Relaxed structures from a DFT study of gaseous Hf(OMe)4(PH3); name: tetramethoxo(phosphine)hafnium

They can include metastable forms and fragments. An ion may have rearranged or come apart. Learned potentials proposed many of the starting structures.

The neutral form of Hf(OMe)4(PH3) (4 C, 15 H, 1 Hf, 4 O and 1 P atoms, singlet), relaxed in ωB97X-D3(BJ):
25
pbc="F F F"
Hf -0.053 0.259 -0.145
C -1.087 2.557 -2.294
O -0.745 1.492 -1.466
H -1.598 3.355 -1.724
H -0.19 2.996 -2.767
H -1.768 2.225 -3.099
C 3.241 0.059 -0.303
O 1.88 0.325 -0.398
H 3.797 0.951 0.036
H 3.655 -0.246 -1.282
H 3.446 -0.758 0.417
C -1.779 -1.839 -1.771
O -0.919 -1.417 -0.748
H -1.299 -2.625 -2.384
H -2.057 -1.005 -2.442
H -2.709 -2.263 -1.349
C -1.011 1.114 2.9
O -0.712 0.961 1.551
H -2.102 1.187 3.059
H -0.546 2.03 3.308
H -0.641 0.256 3.497
P 0.718 -1.947 1.594
H 1.287 -3.045 0.916
H 1.563 -1.988 2.729
H -0.372 -2.636 2.166

The cation of Hf(OMe)4(PH3) (4 C, 15 H, 1 Hf, 4 O and 1 P atoms, charge +1, doublet), relaxed in ωB97X-D3(BJ):
25
pbc="F F F"
Hf -0.069 -0.065 0.052
C 0.94 -3.052 1.027
O 0.545 -1.728 0.744
H 1.091 -3.173 2.112
H 1.883 -3.284 0.509
H 0.164 -3.759 0.695
C -3.245 -0.186 -0.828
O -1.931 -0.043 -0.338
H -3.307 0.194 -1.86
H -3.944 0.388 -0.198
H -3.542 -1.246 -0.817
C 1.729 2.74 0.322
O 0.808 1.786 0.933
H 1.917 2.376 -0.692
H 1.255 3.73 0.295
H 2.661 2.763 0.902
C 1.442 0.281 -2.856
O 0.869 0.28 -1.568
H 0.653 0.331 -3.623
H 2.036 -0.633 -3.009
H 2.104 1.155 -2.974
P -1.178 0.011 2.737
H -2.569 0.121 2.948
H -0.907 -1.032 3.648
H 0.593 2.046 1.84

The anion of Hf(OMe)4(PH3) (4 C, 15 H, 1 Hf, 4 O and 1 P atoms, charge -1, doublet), relaxed in ωB97X-D3(BJ):
25
pbc="F F F"
Hf -0.056 0.16 0.492
C -2.346 -1.856 -0.389
O -1.796 -0.873 0.414
H -1.591 -2.614 -0.689
H -3.167 -2.392 0.133
H -2.778 -1.439 -1.325
C 2.219 -1.684 -0.555
O 1.031 -1.504 0.142
H 2.942 -0.863 -0.37
H 2.711 -2.635 -0.262
H 2.05 -1.727 -1.652
C 2.257 2.225 -0.651
O 1.496 1.384 0.13
H 3.194 2.525 -0.133
H 1.716 3.162 -0.906
H 2.554 1.752 -1.612
C -1.253 0.262 3.389
O -0.345 0.652 2.412
H -1.707 1.144 3.886
H -0.759 -0.34 4.181
H -2.077 -0.349 2.968
P -0.832 0.963 -1.951
H -2.238 1.097 -1.992
H -0.806 0.659 -3.464
H -0.42 2.292 -2.196

The neutral form of Hf(OMe)3(PH3) (3 C, 12 H, 1 Hf, 3 O and 1 P atoms, doublet), relaxed in ωB97X-D3(BJ):
20
pbc="F F F"
Hf 0.225 0.18 0.001
C -1.235 -0.769 2.834
O -0.651 -0.231 1.691
H -2.17 -0.235 3.088
H -1.484 -1.837 2.693
H -0.553 -0.69 3.701
C -0.803 -0.902 -2.964
O -0.456 -0.289 -1.764
H -1.082 -1.96 -2.807
H -1.666 -0.392 -3.431
H 0.037 -0.874 -3.681
C 3.438 -0.618 0.245
O 2.084 -0.319 0.117
H 4.045 0.305 0.254
H 3.784 -1.246 -0.595
H 3.634 -1.165 1.185
P -1.534 2.292 -0.125
H -1.389 3.198 0.946
H -1.265 3.188 -1.18
H -2.961 2.365 -0.208

The cation of Hf(OMe)3(PH3) (3 C, 12 H, 1 Hf, 3 O and 1 P atoms, charge +1, singlet), relaxed in ωB97X-D3(BJ):
20
pbc="F F F"
Hf 0.005 -0.016 0.002
C -1.451 -1.263 2.692
O -0.877 -0.626 1.565
H -2.065 -0.54 3.249
H -2.088 -2.1 2.366
H -0.657 -1.644 3.352
C -1.057 -1.359 -2.822
O -0.653 -0.684 -1.645
H -1.765 -2.163 -2.57
H -1.549 -0.647 -3.502
H -0.18 -1.79 -3.328
C 3.296 0.149 0.232
O 1.885 0.194 0.129
H 3.699 1.172 0.185
H 3.714 -0.44 -0.598
H 3.588 -0.309 1.189
P -0.82 2.573 -0.106
H -0.487 3.378 0.998
H -0.332 3.337 -1.18
H -2.206 2.779 -0.209

The anion of Hf(OMe)3(PH3) (3 C, 12 H, 1 Hf, 3 O and 1 P atoms, charge -1, singlet), relaxed in ωB97X-D3(BJ):
20
pbc="F F F"
Hf 0.215 0.839 0.07
C -2.94 1.896 0.271
O -1.635 1.454 0.199
H -3.06 2.69 1.037
H -3.632 1.072 0.537
H -3.28 2.317 -0.697
C 2.492 2.022 2.198
O 1.567 1.518 1.307
H 2.038 2.772 2.877
H 3.332 2.519 1.672
H 2.923 1.22 2.831
C 1.086 -1.29 -2.348
O 0.708 -0.431 -1.337
H 0.215 -1.619 -2.951
H 1.574 -2.202 -1.946
H 1.804 -0.811 -3.043
P -0.425 -3.858 -0.217
H -1.523 -4.088 0.654
H -1.245 -3.505 -1.32
H -0.214 -2.515 0.205
